Relaxed surfaces of Fe12GaSi3 (R-3m)

Miller indices refer to the conventional cell with roughly a = 4.0 Å, c = 38.9 Å. A slab's termination, or an adsorbate's site, needn't be the most stable one. Unless it was free, the lattice is the bulk crystal's, which may come from another functional.

A (11-20) slab with C added as an adsorbate (1 C, 48 Fe, 4 Ga and 12 Si atoms, net moment 103.3 μB), relaxed in RPBE with the first 32 atoms held:
65
Lattice="6.9673 0 0 2.3224 13.1431 0 0 0 20.1739" pbc="T T F"
Ga 0 0 5.366
Fe 4.651 1.661 5.723
Fe 4.639 11.482 5.723
Fe 2.305 0.884 5.797
Si 2.362 3.307 5.803
Fe 6.996 4.956 5.809
Fe 2.386 5.722 5.85
Si 4.645 6.572 5.827
Fe 6.903 7.422 5.85
Fe 2.293 8.187 5.809
Si 6.928 9.837 5.803
Fe 6.985 12.259 5.797
Fe 7.032 2.473 5.897
Fe 4.653 4.139 5.86
Fe 4.637 9.004 5.86
Fe 2.258 10.671 5.897
Fe 5.865 0.868 7.665
Fe 3.424 12.275 7.665
Fe 3.565 2.505 7.779
Fe 1.187 4.125 7.796
Fe 5.83 5.749 7.809
Si 1.161 6.572 7.845
Fe 3.46 7.394 7.809
Fe 8.103 9.018 7.796
Fe 5.725 10.638 7.779
Ga 3.484 0 7.888
Fe 1.248 1.649 7.897
Si 5.856 3.321 7.889
Fe 3.512 4.945 7.871
Fe 5.778 8.199 7.871
Si 3.434 9.822 7.889
Fe 8.042 11.494 7.897
Ga 0 0.001 9.79
Fe 4.732 1.664 9.79
Si 2.4 3.329 9.771
Fe 7.036 4.929 9.796
Si 4.646 6.572 9.803
Fe 2.254 8.216 9.797
Si 6.89 9.814 9.771
Fe 4.558 11.481 9.789
Fe 7.066 2.499 9.885
Fe 4.697 4.145 9.904
Fe 2.374 5.76 9.88
Fe 6.917 7.385 9.88
Fe 4.594 9.001 9.904
Fe 2.224 10.646 9.885
Fe 2.388 0.863 10.009
Fe 6.903 12.279 10.01
Fe 3.525 2.514 11.799
Fe 1.246 4.106 11.813
Si 1.162 6.576 11.847
Fe 8.046 9.046 11.813
Fe 5.772 10.638 11.797
Fe 5.787 0.88 11.89
Fe 1.161 1.638 11.944
Si 5.867 3.262 11.877
Fe 3.558 5.022 11.907
Fe 6.023 5.6 11.869
Fe 3.267 7.553 11.874
Fe 5.731 8.127 11.907
Si 3.428 9.891 11.879
Fe 8.139 11.516 11.945
Fe 3.514 12.273 11.889
Ga 3.49 0.006 12.3
C 4.645 6.574 12.547

A (11-20) slab with C added as an adsorbate (1 C, 48 Fe, 4 Ga and 12 Si atoms, net moment 103.4 μB), relaxed in RPBE with the first 32 atoms held:
65
Lattice="6.9673 0 0 2.3224 13.1431 0 0 0 20.1739" pbc="T T F"
Ga 0 0 5.366
Fe 4.651 1.661 5.723
Fe 4.639 11.482 5.723
Fe 2.305 0.884 5.797
Si 2.362 3.307 5.803
Fe 6.996 4.956 5.809
Fe 2.386 5.722 5.85
Si 4.645 6.572 5.827
Fe 6.903 7.422 5.85
Fe 2.293 8.187 5.809
Si 6.928 9.837 5.803
Fe 6.985 12.259 5.797
Fe 7.032 2.473 5.897
Fe 4.653 4.139 5.86
Fe 4.637 9.004 5.86
Fe 2.258 10.671 5.897
Fe 5.865 0.868 7.665
Fe 3.424 12.275 7.665
Fe 3.565 2.505 7.779
Fe 1.187 4.125 7.796
Fe 5.83 5.749 7.809
Si 1.161 6.572 7.845
Fe 3.46 7.394 7.809
Fe 8.103 9.018 7.796
Fe 5.725 10.638 7.779
Ga 3.484 0 7.888
Fe 1.248 1.649 7.897
Si 5.856 3.321 7.889
Fe 3.512 4.945 7.871
Fe 5.778 8.199 7.871
Si 3.434 9.822 7.889
Fe 8.042 11.494 7.897
Ga 0.002 0.003 9.797
Fe 4.707 1.675 9.759
Si 2.361 3.328 9.762
Fe 6.999 4.942 9.81
Si 4.647 6.575 9.839
Fe 2.295 8.208 9.81
Si 6.932 9.821 9.762
Fe 4.587 11.474 9.759
Fe 7.032 2.503 9.928
Fe 4.664 4.137 9.871
Fe 2.345 5.755 9.863
Fe 6.95 7.394 9.863
Fe 4.63 9.013 9.87
Fe 2.261 10.646 9.927
Fe 2.379 0.867 10.038
Fe 6.915 12.283 10.037
Fe 3.463 2.506 11.769
Fe 1.196 4.107 11.822
Fe 5.892 5.733 11.834
Si 1.167 6.578 11.845
Fe 3.409 7.426 11.834
Fe 8.104 9.049 11.823
Fe 5.835 10.652 11.771
Fe 5.612 1.023 11.903
Si 5.815 3.362 11.892
Fe 3.532 4.98 11.858
Fe 5.768 8.18 11.858
Si 3.485 9.797 11.889
Fe 3.686 12.137 11.903
Fe 1.094 1.594 11.983
Fe 8.203 11.564 11.982
Ga 3.488 0.008 12.351
C 0.004 0.006 12.541

A (11-20) slab with O added as an adsorbate (48 Fe, 4 Ga, 1 O and 12 Si atoms, net moment 105 μB), relaxed in RPBE with the first 32 atoms held:
65
Lattice="6.9673 0 0 2.3224 13.1431 0 0 0 20.1739" pbc="T T F"
Ga 0 0 5.366
Fe 4.651 1.661 5.723
Fe 4.639 11.482 5.723
Fe 2.305 0.884 5.797
Si 2.362 3.307 5.803
Fe 6.996 4.956 5.809
Fe 2.386 5.722 5.85
Si 4.645 6.572 5.827
Fe 6.903 7.422 5.85
Fe 2.293 8.187 5.809
Si 6.928 9.837 5.803
Fe 6.985 12.259 5.797
Fe 7.032 2.473 5.897
Fe 4.653 4.139 5.86
Fe 4.637 9.004 5.86
Fe 2.258 10.671 5.897
Fe 5.865 0.868 7.665
Fe 3.424 12.275 7.665
Fe 3.565 2.505 7.779
Fe 1.187 4.125 7.796
Fe 5.83 5.749 7.809
Si 1.161 6.572 7.845
Fe 3.46 7.394 7.809
Fe 8.103 9.018 7.796
Fe 5.725 10.638 7.779
Ga 3.484 0 7.888
Fe 1.248 1.649 7.897
Si 5.856 3.321 7.889
Fe 3.512 4.945 7.871
Fe 5.778 8.199 7.871
Si 3.434 9.822 7.889
Fe 8.042 11.494 7.897
Ga 0 0 9.791
Fe 4.72 1.651 9.793
Si 2.366 3.323 9.773
Fe 6.999 4.941 9.807
Si 4.645 6.571 9.834
Fe 2.292 8.202 9.807
Si 6.923 9.82 9.775
Fe 4.571 11.492 9.794
Fe 7.047 2.499 9.904
Fe 4.667 4.131 9.868
Fe 2.346 5.75 9.862
Fe 6.944 7.392 9.863
Fe 4.623 9.012 9.869
Fe 2.243 10.644 9.905
Fe 2.363 0.882 10.002
Fe 6.927 12.263 10.001
Fe 3.501 2.495 11.773
Fe 1.188 4.117 11.82
Fe 5.882 5.723 11.831
Si 1.163 6.571 11.842
Fe 3.41 7.42 11.831
Fe 8.102 9.024 11.82
Fe 5.784 10.645 11.776
Fe 5.702 0.961 11.946
Si 5.827 3.333 11.856
Fe 3.525 4.97 11.858
Fe 5.768 8.173 11.861
Si 3.46 9.808 11.857
Fe 3.583 12.18 11.946
Fe 1.133 1.627 11.992
Fe 8.149 11.514 11.992
Ga 5.803 13.141 12.233
O 9.286 13.139 12.961

A (11-20) slab (48 Fe, 4 Ga and 12 Si atoms, net moment 105.3 μB), relaxed in RPBE with the first 32 atoms held:
64
Lattice="6.9673 0 0 2.3224 13.1431 0 0 0 20.1739" pbc="T T F"
Ga 0 0 5.366
Fe 4.651 1.661 5.723
Fe 4.639 11.482 5.723
Fe 2.305 0.884 5.797
Si 2.362 3.307 5.803
Fe 6.996 4.956 5.809
Fe 2.386 5.722 5.85
Si 4.645 6.572 5.827
Fe 6.903 7.422 5.85
Fe 2.293 8.187 5.809
Si 6.928 9.837 5.803
Fe 6.985 12.259 5.797
Fe 7.032 2.473 5.897
Fe 4.653 4.139 5.86
Fe 4.637 9.004 5.86
Fe 2.258 10.671 5.897
Fe 5.865 0.868 7.665
Fe 3.424 12.275 7.665
Fe 3.565 2.505 7.779
Fe 1.187 4.125 7.796
Fe 5.83 5.749 7.809
Si 1.161 6.572 7.845
Fe 3.46 7.394 7.809
Fe 8.103 9.018 7.796
Fe 5.725 10.638 7.779
Ga 3.484 0 7.888
Fe 1.248 1.649 7.897
Si 5.856 3.321 7.889
Fe 3.512 4.945 7.871
Fe 5.778 8.199 7.871
Si 3.434 9.822 7.889
Fe 8.042 11.494 7.897
Ga 0 0 9.795
Fe 4.73 1.651 9.778
Si 2.372 3.32 9.779
Fe 6.997 4.944 9.804
Si 4.645 6.572 9.832
Fe 2.293 8.2 9.804
Si 6.918 9.823 9.78
Fe 4.56 11.492 9.778
Fe 7.048 2.503 9.9
Fe 4.67 4.128 9.876
Fe 2.346 5.749 9.864
Fe 6.944 7.394 9.864
Fe 4.62 9.016 9.876
Fe 2.242 10.64 9.899
Fe 2.38 0.869 10.012
Fe 6.909 12.275 10.011
Fe 3.535 2.473 11.776
Fe 1.172 4.133 11.816
Fe 5.872 5.722 11.828
Si 1.162 6.571 11.845
Fe 3.418 7.421 11.827
Fe 8.118 9.01 11.816
Fe 5.753 10.669 11.777
Fe 5.776 0.897 11.883
Si 5.836 3.313 11.87
Fe 3.515 4.957 11.862
Fe 5.775 8.186 11.863
Si 3.453 9.829 11.87
Fe 3.513 12.246 11.883
Fe 1.159 1.65 11.956
Fe 8.129 11.492 11.955
Ga 3.483 -0.001 12.312

A (11-20) slab (72 Fe, 6 Ga and 18 Si atoms, net moment 176.1 μB), relaxed in r2SCAN:
96
Lattice="6.9365 0 0 2.3122 13.1095 0 0 0 24.152" pbc="T T F"
Ga 0 0 6.693
Fe 2.304 0.913 6.907
Fe 6.945 12.196 6.907
Fe 4.662 1.616 7.04
Fe 2.383 5.73 7.03
Fe 6.866 7.38 7.03
Fe 4.587 11.494 7.04
Fe 6.96 2.5 7.067
Si 2.347 3.325 7.108
Fe 4.685 4.091 7.079
Fe 4.563 9.019 7.079
Si 6.902 9.785 7.108
Fe 2.289 10.61 7.067
Fe 7.007 4.95 7.22
Si 4.624 6.555 7.179
Fe 2.241 8.159 7.22
Fe 5.851 0.839 8.941
Fe 3.398 12.27 8.941
Ga 3.468 0 8.979
Fe 3.583 2.488 9.026
Fe 5.665 10.622 9.026
Fe 1.245 1.679 9.053
Si 5.879 3.303 9.143
Fe 1.228 4.117 9.114
Fe 3.517 4.934 9.115
Fe 5.813 5.738 9.117
Si 1.156 6.555 9.099
Fe 3.435 7.372 9.117
Fe 5.731 8.175 9.115
Fe 8.021 8.993 9.114
Si 3.37 9.806 9.143
Fe 8.004 11.431 9.053
Ga 0 0 11.013
Fe 4.716 1.65 11.034
Si 2.43 3.304 11.048
Si 6.818 9.806 11.048
Fe 4.533 11.459 11.034
Fe 2.369 0.858 11.064
Fe 7.05 2.479 11.109
Fe 4.707 4.1 11.098
Fe 6.99 4.926 11.097
Fe 2.337 5.755 11.089
Si 4.624 6.555 11.072
Fe 6.911 7.355 11.089
Fe 2.259 8.184 11.097
Fe 4.542 9.01 11.098
Fe 2.198 10.63 11.109
Fe 6.879 12.252 11.064
Fe 3.582 2.479 13.043
Fe 5.667 10.63 13.043
Ga 3.468 0 13.139
Fe 5.838 0.858 13.088
Fe 1.247 1.65 13.118
Si 5.899 3.304 13.104
Fe 1.239 4.1 13.054
Fe 3.522 4.926 13.055
Fe 5.806 5.755 13.063
Si 1.156 6.555 13.08
Fe 3.443 7.355 13.063
Fe 5.727 8.184 13.055
Fe 8.01 9.01 13.054
Si 3.35 9.806 13.104
Fe 8.001 11.459 13.118
Fe 3.411 12.252 13.088
Si 2.41 3.303 15.009
Fe 4.696 4.117 15.038
Fe 6.986 4.934 15.037
Fe 2.345 5.738 15.035
Fe 6.904 7.372 15.035
Fe 2.263 8.175 15.037
Fe 4.552 8.993 15.038
Si 6.838 9.806 15.009
Fe 4.713 1.679 15.099
Fe 7.052 2.488 15.126
Si 4.624 6.555 15.053
Fe 2.197 10.622 15.126
Fe 4.536 11.431 15.099
Ga 0 0 15.173
Fe 2.383 0.839 15.211
Fe 6.866 12.27 15.211
Fe 3.539 4.95 16.932
Fe 5.71 8.159 16.932
Si 5.815 3.325 17.044
Si 1.156 6.555 16.973
Si 3.434 9.785 17.044
Fe 1.194 1.616 17.112
Fe 3.491 2.5 17.085
Fe 1.217 4.091 17.073
Fe 5.851 5.73 17.122
Fe 3.397 7.38 17.122
Fe 8.032 9.019 17.073
Fe 5.757 10.61 17.085
Fe 8.055 11.494 17.112
Fe 5.772 0.913 17.245
Fe 3.477 12.196 17.245
Ga 3.468 0 17.459

A (1 0 -1 16) slab (72 Fe, 6 Ga and 18 Si atoms, net moment 174.9 μB), relaxed in r2SCAN:
96
Lattice="4.0048 0 0 0 22.6718 0 0 0 24.2733" pbc="T T F"
Ga 2.002 14.063 6.865
Fe 0 15.557 6.943
Fe 0 9.828 7.044
Fe 0 12.564 6.994
Fe 0 18.565 6.965
Fe 0 1.629 7.144
Fe 0 4.345 7.141
Fe 0 7.086 7.109
Fe 2.002 17.07 7.133
Fe 0 21.4 7.121
Si 2.002 8.443 7.17
Fe 2.002 11.194 7.199
Si 2.002 19.971 7.166
Fe 2.002 0.216 7.299
Si 2.002 2.978 7.258
Fe 2.002 5.72 7.31
Fe 2.002 12.68 9.049
Fe 0 14.085 8.999
Fe 2.002 15.507 9
Ga 0 17.016 9.005
Fe 2.002 9.879 9.149
Si 0 11.258 9.117
Fe 2.002 18.471 9.051
Fe 0 19.904 9.099
Fe 2.002 21.402 9.132
Si 0 0.202 9.173
Fe 0 2.982 9.227
Fe 2.002 4.374 9.243
Si 0 5.736 9.226
Fe 2.002 7.114 9.217
Fe 0 8.5 9.157
Fe 2.002 1.579 9.25
Fe 0 12.719 11.048
Si 2.002 14.103 11.028
Fe 0 15.514 11.005
Fe 2.002 16.936 11.028
Fe 0 9.925 11.143
Fe 2.002 11.329 11.102
Fe 0 18.375 11.108
Ga 2.002 19.879 11.091
Fe 0 21.357 11.077
Fe 2.002 0.099 11.185
Fe 0 1.567 11.222
Si 2.002 3.017 11.231
Fe 2.002 5.769 11.249
Fe 0 7.158 11.202
Si 2.002 8.538 11.18
Fe 0 4.382 11.251
Fe 0 14.142 13.024
Fe 2.002 15.529 13.022
Si 0 16.895 13.042
Fe 2.002 9.986 13.13
Si 0 11.374 13.093
Fe 2.002 12.754 13.072
Fe 2.002 18.344 13.051
Fe 0 19.813 13.088
Ga 0 0.033 13.183
Fe 2.002 1.537 13.166
Fe 0 2.975 13.245
Si 0 5.808 13.245
Fe 2.002 7.192 13.225
Fe 0 8.583 13.171
Fe 2.002 21.226 13.197
Fe 2.002 4.398 13.268
Si 2.002 14.175 15.047
Fe 0 15.538 15.03
Fe 2.002 16.93 15.046
Fe 0 18.333 15.023
Fe 0 10.032 15.124
Fe 2.002 11.411 15.116
Fe 0 12.798 15.057
Si 2.002 19.71 15.1
Fe 0 21.181 15.141
Fe 2.002 0.008 15.174
Fe 0 1.44 15.223
Fe 0 7.231 15.224
Si 2.002 8.653 15.157
Ga 2.002 2.896 15.269
Fe 0 4.404 15.273
Fe 2.002 5.826 15.274
Fe 0 14.191 16.964
Si 0 16.933 17.015
Fe 0 19.695 16.975
Fe 0 2.841 17.141
Fe 0 8.717 17.074
Si 0 11.468 17.103
Fe 2.002 15.566 17.132
Fe 2.002 18.282 17.129
Si 0 22.612 17.107
Fe 2.002 10.084 17.23
Fe 2.002 12.825 17.165
Fe 2.002 21.184 17.152
Fe 2.002 1.347 17.308
Fe 2.002 4.354 17.33
Fe 2.002 7.348 17.279
Ga 0 5.849 17.409

A (0001) slab (24 Fe, 2 Ga and 6 Si atoms, net moment 57.4 μB), relaxed in r2SCAN with the first 12 atoms held:
32
Lattice="4.0048 0 0 0 6.9365 0 0 0 27.2495" pbc="T T F"
Fe 0 0 11.936
Fe 2.002 3.468 11.936
Si 0 2.312 12.74
Si 2.002 5.78 12.74
Fe 2.002 1.156 13.545
Fe 0 4.624 13.545
Fe 0 0 14.356
Fe 2.002 3.468 14.356
Fe 0 2.312 15.179
Fe 2.002 5.78 15.179
Si 2.002 1.156 15.969
Si 0 4.624 15.969
Fe 0 6.933 7.248
Fe 0 2.472 7.936
Fe 2.002 5.606 7.896
Fe 2.002 1.071 8.554
Fe 0 4.731 8.782
Si 2.002 3.428 9.366
Si 0 0.047 9.635
Fe 0 2.356 10.267
Fe 2.002 5.743 10.301
Fe 2.002 1.161 11.101
Fe 0 4.628 11.175
Fe 2.002 3.496 16.837
Fe 0 6.9 16.797
Fe 0 2.29 17.493
Fe 2.002 5.814 17.722
Fe 0 4.518 18.453
Fe 2.002 1.295 18.556
Ga 0 6.819 19.298
Ga 2.002 3.752 19.533
Fe 0 2.317 19.867

A (11-23) slab (72 Fe, 6 Ga and 18 Si atoms, net moment 175.7 μB), relaxed in r2SCAN with the first 36 atoms held:
96
Lattice="6.9365 0 0 -1.1561 13.2616 0 0 0 25.8831" pbc="T T F"
Fe 3.468 11.178 10.762
Ga 5.78 12.052 10.895
Fe 1.156 12.926 11.029
Fe 4.624 0.439 11.147
Fe 0 1.262 11.273
Si 2.312 2.079 11.398
Fe 4.624 2.859 11.517
Fe 0 3.673 11.641
Fe 2.312 4.475 11.764
Si 4.624 5.27 11.885
Fe 0 6.065 12.007
Fe 2.312 6.868 12.129
Fe 4.624 7.681 12.253
Si 0 8.461 12.372
Fe 2.312 9.278 12.497
Fe 4.624 10.101 12.623
Fe 0 10.876 12.741
Ga 2.312 11.75 12.875
Fe 4.624 12.624 13.008
Fe 1.156 0.137 13.127
Fe 3.468 0.96 13.252
Si 5.78 1.777 13.377
Fe 1.156 2.557 13.496
Fe 3.468 3.371 13.621
Fe 5.78 4.173 13.743
Si 1.156 4.968 13.865
Fe 3.468 5.763 13.986
Fe 5.78 6.565 14.108
Fe 1.156 7.379 14.233
Si 3.468 8.159 14.352
Fe 5.78 8.976 14.477
Fe 1.156 9.799 14.602
Fe 3.468 10.573 14.721
Ga 5.78 11.448 14.854
Fe 1.156 12.322 14.988
Fe 3.468 13.096 15.106
Fe 1.86 0.204 7.102
Fe 4.339 1.056 7.167
Fe 6.769 1.741 7.413
Si 2.198 2.612 7.448
Fe 4.562 3.399 7.563
Fe 0.008 4.232 7.786
Fe 2.339 5.022 7.757
Si 4.619 5.812 7.97
Fe -0.039 6.685 7.994
Fe 4.605 8.23 8.232
Fe 2.295 7.412 8.28
Si -0.063 9.083 8.454
Fe 2.238 9.832 8.484
Fe -0.046 11.555 8.635
Fe 4.576 10.618 8.725
Ga 2.354 12.312 8.734
Fe 4.714 13.2 8.823
Fe 1.171 0.778 9.259
Fe 3.474 1.541 9.279
Si 5.762 2.374 9.512
Fe 1.158 3.174 9.568
Fe 3.468 3.957 9.695
Fe 5.786 4.769 9.795
Si 1.15 5.571 9.912
Fe 3.463 6.355 10.045
Fe 5.767 7.164 10.162
Fe 1.135 7.982 10.281
Si 3.451 8.753 10.402
Fe 5.75 9.577 10.529
Fe 1.13 10.421 10.621
Fe 0.026 0.643 15.243
Si 2.323 1.49 15.301
Fe 4.64 2.26 15.458
Fe 0.009 3.059 15.576
Fe 2.318 3.874 15.702
Si 4.622 4.662 15.846
Fe -0.013 5.45 15.947
Fe 2.296 6.268 16.073
Fe 4.604 7.071 16.191
Si -0.005 7.823 16.285
Fe 2.296 8.684 16.475
Fe 4.615 9.485 16.532
Fe -0.006 10.21 16.675
Ga 2.219 11.164 16.983
Fe 4.526 11.964 17.139
Fe -0.054 12.73 17.067
Fe 3.433 0.383 17.199
Si 5.778 1.115 17.295
Fe 1.167 1.911 17.464
Fe 3.484 2.794 17.465
Fe 5.82 3.483 17.756
Si 1.144 4.345 17.759
Fe 5.733 5.934 17.946
Fe 3.41 5.149 18.001
Fe 1.13 6.731 18.226
Si 3.447 7.527 18.299
Fe 5.766 8.36 18.414
Fe 1.138 9.137 18.483
Fe 3.649 9.903 18.654
Ga 5.963 10.82 18.804

A (1 0 -1 10) slab (48 Fe, 4 Ga and 12 Si atoms, net moment 118.5 μB), relaxed in r2SCAN:
64
Lattice="4.0048 0 0 0 17.4789 0 0 0 25.1698" pbc="T T F"
Fe 0 16.736 7.259
Si 2.002 0.642 7.476
Fe 0 1.902 7.702
Fe 2.002 3.174 8.188
Fe 0 12.006 8.205
Fe 0 4.544 8.335
Fe 2.002 13.479 8.337
Ga 2.002 5.99 8.444
Si 0 14.748 8.734
Fe 2.002 16.114 8.806
Fe 0 7.373 8.959
Fe 2.002 8.76 9.298
Fe 0 0.084 9.441
Fe 0 10.106 9.718
Fe 2.002 1.411 9.762
Si 2.002 11.532 9.85
Si 0 2.756 10.056
Fe 2.002 4.176 10.338
Fe 0 12.896 10.315
Fe 2.002 14.338 10.605
Fe 0 5.511 10.657
Fe 2.002 6.878 10.888
Fe 0 15.67 10.931
Si 2.002 16.986 11.212
Ga 0 8.25 11.36
Fe 2.002 9.718 11.503
Fe 0 0.954 11.714
Fe 2.002 2.363 11.979
Fe 0 11.101 11.979
Fe 2.002 12.498 12.178
Fe 0 3.693 12.28
Si 2.002 5.051 12.604
Si 0 13.849 12.566
Fe 2.002 15.208 12.89
Fe 0 6.402 12.992
Fe 2.002 7.799 13.19
Fe 0 16.537 13.191
Fe 2.002 0.468 13.456
Fe 0 9.182 13.667
Ga 2.002 10.65 13.81
Si 0 1.915 13.958
Fe 2.002 3.23 14.239
Fe 0 12.022 14.282
Fe 2.002 13.389 14.513
Fe 0 4.562 14.565
Fe 0 14.724 14.831
Fe 2.002 6.005 14.855
Si 2.002 16.144 15.114
Si 0 7.368 15.32
Fe 0 0.01 15.408
Fe 2.002 8.794 15.452
Fe 2.002 1.337 15.729
Fe 0 10.14 15.872
Fe 2.002 11.527 16.211
Fe 0 2.786 16.364
Si 2.002 4.153 16.436
Ga 0 12.91 16.726
Fe 0 5.421 16.832
Fe 2.002 14.356 16.835
Fe 2.002 6.894 16.965
Fe 0 15.726 16.982
Fe 2.002 16.998 17.468
Si 0 0.779 17.693
Fe 2.002 2.164 17.911
